Relaxed surfaces of BaPZnO4F (P21/c)

Miller indices refer to the conventional cell with roughly a = 5.2 Å, b = 8.7 Å, c = 10.5 Å, beta = 92.3°. A slab's termination, or an adsorbate's site, needn't be the most stable one. Unless it was free, the lattice is the bulk crystal's, which may come from another functional.

A (10-2) slab (12 Ba, 12 F, 48 O, 12 P and 12 Zn atoms), relaxed in r2SCAN:
96
Lattice="8.6588 0 0 0 14.4939 0 0 0 26.7313" pbc="T T F"
O 1.182 2.944 7.794
O 3.147 10.191 7.794
Zn 8.208 2.655 8.643
Zn 4.78 9.902 8.643
O 3.001 1.336 8.656
O 1.328 8.583 8.656
P 2.26 2.625 8.896
P 2.07 9.872 8.896
O 6.807 1.512 9.016
F 7.616 4.479 8.956
Ba 1.187 6.006 8.975
O 6.182 8.759 9.016
F 5.372 11.726 8.956
Ba 3.143 13.253 8.975
O 3.101 3.883 9.081
O 1.228 11.13 9.081
F 3.62 6.769 9.567
F 0.709 14.016 9.567
O 1.356 2.488 10.221
Ba 5.304 4.875 10.156
O 2.974 9.735 10.221
Ba 7.684 12.122 10.156
O 7.51 7.088 10.332
O 5.478 14.335 10.332
P 6.203 1.214 10.408
P 6.785 8.461 10.408
Zn 0.568 0.9 10.915
O 5.293 2.323 10.897
Zn 3.761 8.147 10.915
O 7.695 9.57 10.897
O 7.376 1.012 11.421
O 5.612 8.259 11.421
O 1.186 6.038 11.703
O 3.143 13.285 11.703
O 3.436 5.027 12.143
Zn 8.009 6.415 12.123
O 0.894 12.274 12.143
Zn 4.979 13.662 12.123
O 1.317 0.251 12.597
Ba 3.201 2.415 12.626
O 6.674 5.142 12.635
P 2.436 6.052 12.637
O 3.012 7.498 12.597
Ba 1.128 9.662 12.626
O 6.314 12.389 12.635
P 1.893 13.299 12.637
F 0.665 3.086 13.316
F 3.664 10.333 13.316
F 4.994 0.597 13.415
F 7.994 7.844 13.415
Ba 7.53 1.268 14.106
O 5.647 3.432 14.135
P 6.223 4.878 14.095
O 1.984 5.788 14.096
Ba 5.458 8.515 14.106
O 7.341 10.679 14.135
P 6.765 12.125 14.095
O 2.345 13.035 14.096
Zn 0.65 4.515 14.608
O 5.223 5.903 14.588
Zn 3.68 11.762 14.608
O 7.765 13.15 14.588
O 7.473 4.892 15.029
O 5.516 12.139 15.029
O 3.047 2.671 15.31
O 1.283 9.918 15.31
O 0.963 1.36 15.834
Zn 4.897 2.783 15.817
O 3.366 8.607 15.834
Zn 8.091 10.03 15.817
P 1.874 2.469 16.324
P 2.455 9.716 16.324
O 1.148 3.842 16.4
O 3.181 11.089 16.4
O 5.685 1.195 16.51
O 7.303 8.442 16.51
Ba 3.355 6.055 16.576
Ba 0.975 13.302 16.576
F 5.039 4.161 17.164
F 7.95 11.408 17.164
O 2.477 2.171 17.715
O 5.557 7.047 17.65
O 1.852 9.418 17.715
O 7.431 14.294 17.65
P 6.589 1.058 17.835
Ba 7.472 4.924 17.756
F 1.042 6.451 17.775
P 6.399 8.305 17.835
Ba 5.516 12.171 17.756
F 3.287 13.698 17.775
Zn 3.878 1.028 18.089
O 7.33 2.347 18.075
Zn 0.451 8.275 18.089
O 5.658 9.594 18.075
O 5.512 0.739 18.937
O 7.477 7.986 18.937

A (10-1) slab (12 Ba, 12 F, 48 O, 12 P and 12 Zn atoms), relaxed in r2SCAN:
96
Lattice="8.6588 0 0 0 11.5001 0 0 0 31.0278" pbc="T T F"
O 1.226 8.488 7.927
Ba 0.938 6.057 8.232
F 3.396 5.742 8.45
O 6.417 7.934 8.681
O 3.342 9.683 8.654
Zn 5.074 9.165 8.81
P 1.979 9.042 9.118
O 7.346 5.858 9.649
F 5.65 10.803 9.649
O 1.283 10.157 9.878
P 6.753 7.234 10.033
O 2.293 7.835 10.087
Zn 3.73 6.465 10.176
Ba 3.258 0.536 10.402
O 3.081 3.099 10.536
O 1.068 4.631 10.553
O 5.43 7.053 10.828
O 7.733 8.046 10.856
Zn 7.848 4.536 11.019
F 0.824 1.159 11.209
O 6.754 3.023 11.167
Ba 7.752 10.734 11.224
P 2.315 4.1 11.349
O 3.137 5.383 11.695
O 5.494 1.078 12.066
P 6.206 2.408 12.464
Ba 1.058 7.37 12.635
O 1.827 3.54 12.72
F 7.782 5.536 12.686
Zn 0.606 2.087 12.9
O 3.155 11.205 12.994
O 0.924 10.048 13.077
O 5.278 3.322 13.242
O 7.415 1.977 13.362
Ba 5.317 6.009 13.473
F 3.505 7.943 13.514
O 6.334 10.046 13.573
Zn 4.979 11.391 13.55
P 1.888 10.912 13.862
O 1.279 0.791 14.248
O 7.387 7.938 14.383
P 6.765 9.281 14.855
Ba 3.29 2.791 15.042
F 5.068 0.824 15.23
Zn 3.646 8.839 15.229
O 2.342 10.235 15.181
O 3.389 5.446 15.317
O 1.167 6.61 15.341
O 5.497 8.928 15.687
O 7.718 10.092 15.711
F 0.738 3.214 15.797
O 6.672 5.303 15.847
Zn 7.975 6.7 15.798
Ba 7.619 1.248 15.986
P 2.435 6.258 16.173
O 3.058 7.601 16.645
O 5.609 3.247 16.78
P 6.217 4.626 17.166
Zn 0.65 4.147 17.477
O 2.005 5.493 17.455
F 7.835 7.596 17.513
Ba 0.988 9.529 17.555
O 3.086 2.062 17.666
O 0.948 0.716 17.786
O 7.484 4.334 18.034
O 5.253 5.49 17.95
Zn 4.935 1.951 18.128
O 6.156 0.499 18.308
F 3.453 10.002 18.341
Ba 5.387 8.168 18.393
P 1.876 1.63 18.564
O 1.165 2.961 18.962
O 7.466 10.155 19.332
P 6.644 11.439 19.679
F 5.154 2.88 19.819
Ba 3.423 4.805 19.804
O 2.425 1.016 19.861
Zn 3.518 11.002 20.009
O 3.404 7.492 20.171
O 1.101 8.485 20.2
O 7.41 0.939 20.492
O 5.398 10.907 20.475
Ba 7.588 3.503 20.626
O 6.623 7.704 20.94
Zn 8.059 9.074 20.852
P 2.423 8.304 20.995
O 5.613 5.382 21.15
F 1.321 4.736 21.379
O 3.017 9.681 21.379
P 6.309 6.496 21.91
Zn 0.744 6.374 22.218
O 2.088 7.604 22.346
O 7.671 5.855 22.374
F 7.726 9.796 22.577
Ba 5.267 9.482 22.796
O 5.556 7.051 23.101

A (11-1) slab (12 Ba, 12 F, 48 O, 12 P and 12 Zn atoms), relaxed in r2SCAN:
96
Lattice="10.1374 0 0 -2.4676 11.2323 0 0 0 29.8962" pbc="T T F"
O 0.093 6.045 8.114
O 7.308 0.455 9.039
P 0.256 6.884 9.316
O 1.512 7.84 9.331
O -0.938 7.841 9.609
F 3.088 4.209 9.735
Ba 6.7 7.949 9.693
O 4.326 9.314 9.685
Zn 8.394 1.749 9.756
P 4.104 10.79 10.072
O -0.073 2.301 10.213
O 2.633 11.163 10.159
Zn 3.083 7.897 10.333
F 7.213 3.151 10.424
F 7.602 10.19 10.425
O 0.387 6.012 10.649
Ba 4.599 2.515 10.682
Ba 0.249 9.936 10.793
Zn 1.848 4.879 10.99
O 4.555 6.803 11.002
O 2.132 1.408 11.091
P 0.809 2.048 11.469
O 4.775 11.047 11.472
Ba 8.55 4.905 11.989
F 2.295 8.69 11.974
Zn 6.633 10.895 11.954
O 0.997 3.442 12.128
O 7.561 7.445 12.162
O 5.528 4.865 12.269
P 4.472 6.022 12.347
O -0.001 1.18 12.479
O 3.079 5.36 12.465
O -0.926 9.08 13.144
O 4.675 2.102 13.336
P 7.821 8.4 13.312
O 6.757 9.541 13.357
O 4.731 6.921 13.545
O 1.371 10.993 13.541
Ba 3.933 9.497 13.778
Zn 5.562 3.722 13.881
F -0.127 5.843 13.926
P 3.86 1.14 14.25
O 7.415 3.911 14.304
Zn 0.441 9.493 14.412
O 2.475 1.679 14.541
F 7.584 0.503 14.574
Ba 1.861 4.301 14.68
O 7.77 7.692 14.688
Ba 0.052 0.574 15.216
O 1.813 8.415 15.209
F 4.466 4.372 15.323
O -0.562 3.196 15.355
Zn -0.996 6.614 15.484
O 4.635 0.963 15.592
P 8.19 3.734 15.646
Zn 6.488 1.152 16.015
F -0.428 10.264 15.971
Ba 5.649 6.609 16.118
O 8.212 5.113 16.355
O 4.851 9.185 16.351
O 2.825 6.566 16.539
O 7.375 2.772 16.561
P 1.762 7.706 16.584
O 0.371 7.026 16.752
O 1.914 3.694 17.417
O 6.503 10.746 17.432
P 5.11 10.085 17.549
O 6.522 0.009 17.627
O 2.022 8.661 17.734
O 0.916 1.433 17.768
Zn 2.95 5.212 17.942
F 7.288 7.417 17.922
Ba 1.032 11.202 17.907
P 1.104 2.827 18.427
O 4.807 5.06 18.424
O -0.219 3.467 18.805
O 5.028 9.304 18.894
Zn -2.403 11.228 18.906
Ba -0.804 6.171 19.104
Ba 7.452 2.359 19.214
O -0.942 10.095 19.247
F 4.837 1.724 19.472
F 1.981 5.917 19.471
Zn 6.5 8.209 19.563
O 1.986 2.573 19.683
O 6.95 4.943 19.737
P 5.479 5.317 19.824
Zn 3.656 3.126 20.14
F 8.962 0.665 20.161
O 5.257 6.793 20.211
Ba 2.883 8.158 20.204
O 0.383 8.266 20.287
O 8.071 8.266 20.565
P -0.81 9.222 20.58
O 4.742 4.42 20.857
O -0.648 10.062 21.782

A (110) slab (12 Ba, 12 F, 48 O, 12 P and 12 Zn atoms), relaxed in r2SCAN with the first 36 atoms held:
96
Lattice="10.1374 0 0 0.2739 10.4852 0 0 0 29.535" pbc="T T F"
Zn 9.156 3.337 12.325
O 1.341 8.101 12.399
O 8.241 1.611 12.638
Zn 0.426 6.376 12.711
Ba 5.649 3.031 13.021
O 1.828 5.099 12.96
O 2.208 10.335 13.108
O 2.77 2.818 13.351
P 1.389 9.107 13.586
O 0.328 3.202 13.705
F 5.094 8.381 13.678
P 1.733 3.852 13.879
O 10.139 9.492 14.062
O 4.879 5.325 14.197
Ba 7.716 8.223 14.196
Zn 2.847 1.066 14.267
F 9.661 6.443 14.421
O 2.163 8.401 14.739
O 4.678 1.119 14.796
F 7.318 3.076 15.114
Ba 9.262 1.296 15.339
O 1.962 4.194 15.338
Zn 3.994 8.453 15.268
O 6.84 0.027 15.473
P 5.109 5.667 15.656
O 6.514 6.317 15.83
P 5.452 0.412 15.949
F 1.747 1.139 15.857
O 4.071 6.701 16.184
O 4.907 9.669 16.427
Ba 1.193 6.489 16.514
O 5.014 4.42 16.575
Zn 6.415 3.144 16.824
O 8.737 7.908 16.897
O 5.5 1.418 17.136
Zn 7.822 6.182 17.21
O 3.671 8.44 7.869
O 4.539 5.081 8.339
Zn 3.783 6.706 8.494
O 4.986 10.464 8.597
Ba 8.083 3.368 8.744
O 5.612 2.998 9.005
P 4.054 9.351 9.069
F 8.096 8.696 9.208
O 3.113 3.181 9.272
P 4.413 3.941 9.394
O 7.72 5.576 9.696
O 2.773 9.863 9.726
Zn 5.494 1.222 9.758
F 2.343 6.683 9.846
Ba 0.421 8.473 9.842
O 4.86 8.434 10.077
O 7.39 1.349 10.292
F 9.925 3.261 10.527
Zn 6.748 8.612 10.544
O 4.656 4.463 10.821
O 9.583 0.289 10.929
Ba 1.927 1.645 10.916
P 7.88 5.918 11.158
P 8.178 0.614 11.424
F 4.52 1.287 11.442
O 9.279 6.58 11.353
O 6.829 6.941 11.654
O 7.644 9.849 11.841
Ba 3.958 6.683 12.027
O 7.788 4.657 12.07
Ba 2.883 2.836 17.508
O 9.191 4.862 17.465
O 9.609 10.155 17.694
O 10.15 2.579 17.881
F 2.321 8.232 18.093
P 8.8 8.905 18.111
O 7.699 2.939 18.182
P 9.098 3.602 18.377
Ba 4.914 7.874 18.619
O 7.396 9.23 18.606
O 2.185 5.056 18.714
Zn 0.093 0.907 18.991
F 7.053 6.259 19.008
O 9.588 8.17 19.243
O 1.981 1.085 19.458
Ba 6.42 1.047 19.693
F 4.498 2.836 19.689
O 9.259 3.943 19.839
Zn 1.348 8.297 19.777
O 4.342 10.142 19.809
P 2.428 5.579 20.141
F 8.883 0.823 20.327
O 3.729 6.339 20.263
P 2.787 0.168 20.466
O 1.229 6.521 20.53
Ba 8.896 6.151 20.792
O 2.129 9.541 20.938
Zn 3.058 2.813 21.041
O 2.302 4.438 21.196
O 3.17 1.079 21.666

A (001) slab (4 Ba, 4 F, 16 O, 4 P and 4 Zn atoms), relaxed in r2SCAN:
32
Lattice="5.2718 0 0 0 8.6588 0 0 0 25.0392" pbc="T T F"
F 0.61 1.424 7.528
O 1.433 5.243 8.037
Ba 4.73 3.649 8.16
O 2.556 7.501 8.304
Zn 1.943 0.54 8.49
P 2.192 6.149 8.986
O 2.699 2.027 9.477
O 3.485 5.473 9.46
O 1.326 6.497 10.254
O 0.702 3.287 10.449
P 1.873 2.373 10.753
O 1.321 1.033 11.333
Zn 1.87 7.858 11.468
F 3.791 7.841 11.593
O 2.831 2.995 11.809
Ba 4.676 5.357 11.775
O 1.124 7.324 13.231
Ba 4.551 1.028 13.264
F 0.164 3.511 13.446
Zn 2.085 3.528 13.571
O 2.634 5.363 13.707
P 2.082 6.702 14.286
O 3.253 7.616 14.59
O 2.629 2.168 14.785
O 0.47 1.144 15.579
O 1.256 6.356 15.562
P 1.763 1.82 16.053
Zn 2.012 4.87 16.549
O 1.399 3.171 16.735
Ba 4.496 7.978 16.879
O 2.522 0.913 17.002
F 3.345 5.753 17.512

A (10-2) slab (20 Ba, 20 F, 80 O, 20 P and 20 Zn atoms), relaxed in r2SCAN with the first 64 atoms held:
160
Lattice="8.6588 0 0 0 14.4939 0 0 0 34.3517" pbc="T T F"
F 5.112 0.576 13.42
F 7.876 7.823 13.42
Ba 7.624 1.307 13.989
Ba 5.364 8.554 13.989
P 6.213 4.888 14.129
O 2.022 5.778 14.071
P 6.775 12.135 14.129
O 2.307 13.025 14.071
O 5.578 3.467 14.171
O 7.411 10.714 14.171
Zn 0.667 4.54 14.606
Zn 3.662 11.787 14.606
O 5.266 5.949 14.654
O 7.722 13.196 14.654
O 7.488 4.832 15.021
O 5.5 12.079 15.021
O 3.159 2.494 15.52
O 1.17 9.741 15.52
O 0.937 1.377 15.888
Zn 4.997 2.787 15.935
O 3.392 8.624 15.888
Zn 7.992 10.034 15.935
P 1.883 2.439 16.412
O 1.248 3.86 16.371
P 2.446 9.686 16.412
O 3.081 11.107 16.371
O 6.352 1.548 16.47
O 6.637 8.795 16.47
Ba 3.295 6.019 16.553
Ba 1.035 13.266 16.553
F 0.783 6.75 17.121
F 3.547 13.997 17.121
F 5.112 4.22 17.23
F 7.876 11.467 17.23
Ba 7.624 4.951 17.799
Ba 5.364 12.198 17.799
P 6.775 1.284 17.939
O 2.307 2.174 17.881
P 6.213 8.531 17.939
O 2.022 9.421 17.881
O 5.578 7.11 17.981
O 7.411 14.357 17.981
Zn 3.662 0.936 18.416
Zn 0.667 8.183 18.416
O 7.722 2.346 18.464
O 5.266 9.593 18.464
O 5.5 1.229 18.831
O 7.488 8.476 18.831
O 3.159 6.138 19.331
O 1.17 13.385 19.331
O 0.937 5.02 19.698
Zn 4.997 6.43 19.745
O 3.392 12.267 19.698
Zn 7.992 13.677 19.745
O 3.081 0.256 20.181
P 1.883 6.082 20.223
O 1.248 7.503 20.181
P 2.446 13.329 20.223
O 6.352 5.192 20.281
O 6.637 12.439 20.281
Ba 1.035 2.415 20.363
Ba 3.295 9.662 20.363
F 3.547 3.146 20.932
F 0.783 10.393 20.932
O 1.143 2.924 7.903
O 3.187 10.171 7.903
O 3.04 1.316 8.509
Zn 8.116 2.617 8.532
O 1.289 8.563 8.509
Zn 4.872 9.864 8.532
O 6.698 1.524 8.917
P 2.342 2.599 8.884
O 3.175 3.877 8.928
F 7.59 4.455 8.915
O 6.29 8.771 8.917
P 1.987 9.846 8.884
O 1.154 11.124 8.928
F 5.398 11.702 8.915
Ba 1.182 5.99 8.954
Ba 3.148 13.237 8.954
F 3.605 6.79 9.529
F 0.725 14.037 9.529
Ba 5.28 4.871 10.13
Ba 7.708 12.118 10.13
O 1.67 2.445 10.32
O 7.464 7.066 10.33
O 2.659 9.692 10.32
O 5.524 14.313 10.33
P 6.197 1.221 10.351
P 6.792 8.467 10.351
Zn 0.646 0.949 10.856
O 5.269 2.297 10.879
Zn 3.683 8.196 10.856
O 7.719 9.544 10.879
O 7.438 1.101 11.291
O 5.551 8.348 11.291
O 1.163 6.065 11.699
O 3.166 13.312 11.699
O 3.416 5.021 12.086
Zn 7.977 6.402 12.122
O 0.914 12.268 12.086
Zn 5.012 13.649 12.122
O 1.305 0.246 12.567
P 2.436 6.053 12.604
O 3.024 7.493 12.567
P 1.894 13.3 12.604
Ba 3.281 2.406 12.728
O 6.636 5.144 12.655
Ba 1.048 9.653 12.728
O 6.352 12.391 12.655
F 0.771 3.111 13.311
F 3.558 10.358 13.311
F 7.888 0.612 21.041
F 5.101 7.859 21.041
Ba 5.377 1.317 21.624
Ba 7.611 8.564 21.624
P 6.765 4.917 21.748
O 2.307 5.826 21.697
P 6.223 12.164 21.748
O 2.023 13.073 21.697
O 7.353 3.477 21.785
O 5.635 10.723 21.785
Zn 3.647 4.568 22.229
Zn 0.682 11.815 22.229
O 7.745 5.948 22.266
O 5.243 13.195 22.266
O 5.492 4.905 22.652
O 7.496 12.152 22.652
O 1.221 2.622 23.061
O 3.108 9.869 23.061
O 3.39 1.426 23.472
Zn 8.012 2.774 23.496
O 0.94 8.672 23.472
Zn 4.976 10.021 23.496
O 6.988 1.278 24.032
P 2.462 2.502 24
O 3.135 3.904 24.021
O 6 8.525 24.032
P 1.867 9.749 24
O 1.194 11.151 24.021
Ba 0.951 6.099 24.222
Ba 3.378 13.346 24.222
F 7.934 4.179 24.823
F 5.054 11.426 24.823
O 1.96 2.199 25.435
Ba 5.511 4.98 25.398
F 3.26 6.515 25.437
O 7.505 7.093 25.424
O 2.369 9.446 25.435
Ba 7.477 12.227 25.398
F 1.069 13.762 25.437
O 5.483 14.34 25.424
P 6.317 1.124 25.467
P 6.672 8.371 25.467
Zn 0.543 1.105 25.82
O 5.619 2.407 25.842
Zn 3.787 8.352 25.82
O 7.37 9.654 25.842
O 7.516 0.799 26.449
O 5.472 8.046 26.449
